Relaxed point defects in ZrTe2 (P-3m1)

Each is one defect in a periodic cell, named by the atoms that it adds and removes. Nearby atoms may have rearranged, and its site needn't be the most stable one. Unless it was free, the lattice is the bulk crystal's, which may come from another functional.

One Zr vacancy (Te36Zr17), relaxed in r2SCAN:
53
Lattice="-12.076 0 0 6.038 -10.4581 0 0 0 13.9205" pbc="T T T"
Zr -9.91 -3.625 0.143
Zr -2.167 -3.625 0.143
Te -2.016 -8.15 1.704
Te 2.015 -8.15 1.704
Te -6.039 -8.06 1.664
Te -6.039 -1.186 1.698
Te -7.961 -4.693 1.77
Te -4.116 -4.693 1.77
Te -0.001 -4.682 1.764
Te -9.961 -1.247 1.784
Te -2.116 -1.247 1.784
Te -4.025 -9.289 5.174
Te -0.001 -9.293 5.18
Te 4.024 -9.289 5.174
Te -6.039 -5.815 5.179
Te -2.011 -5.813 5.179
Te 2.01 -5.813 5.179
Te -8.055 -2.315 5.167
Te -4.022 -2.315 5.167
Te -0.001 -2.32 5.172
Zr -6.039 -10.451 6.931
Zr -2.016 -10.448 6.94
Zr 2.015 -10.448 6.94
Zr -8.048 -6.971 6.941
Zr -4.029 -6.971 6.941
Zr -0.001 -6.971 6.942
Zr -6.039 -3.486 6.93
Zr -2.012 -3.484 6.929
Zr 2.011 -3.484 6.929
Te -6.039 -8.134 8.701
Te -2.017 -8.133 8.705
Te 2.016 -8.133 8.705
Te -8.051 -4.64 8.689
Te -4.026 -4.64 8.689
Te -0.001 -4.641 8.694
Te -10.068 -1.161 8.693
Te -6.039 -1.164 8.692
Te -2.009 -1.161 8.693
Te -3.992 -9.363 12.137
Te 3.991 -9.363 12.137
Te -0.001 -9.258 12.079
Te -6.039 -5.825 12.091
Te -1.988 -5.744 12.137
Te 1.987 -5.744 12.137
Te -8.141 -2.376 12.143
Te -3.936 -2.376 12.143
Zr -1.985 -10.395 13.821
Zr 1.984 -10.395 13.821
Zr -7.995 -7.06 13.842
Zr -4.082 -7.06 13.842
Zr -6.039 -3.432 13.808
Te -0.001 -0.887 13.837
Zr -0.001 -6.944 13.877
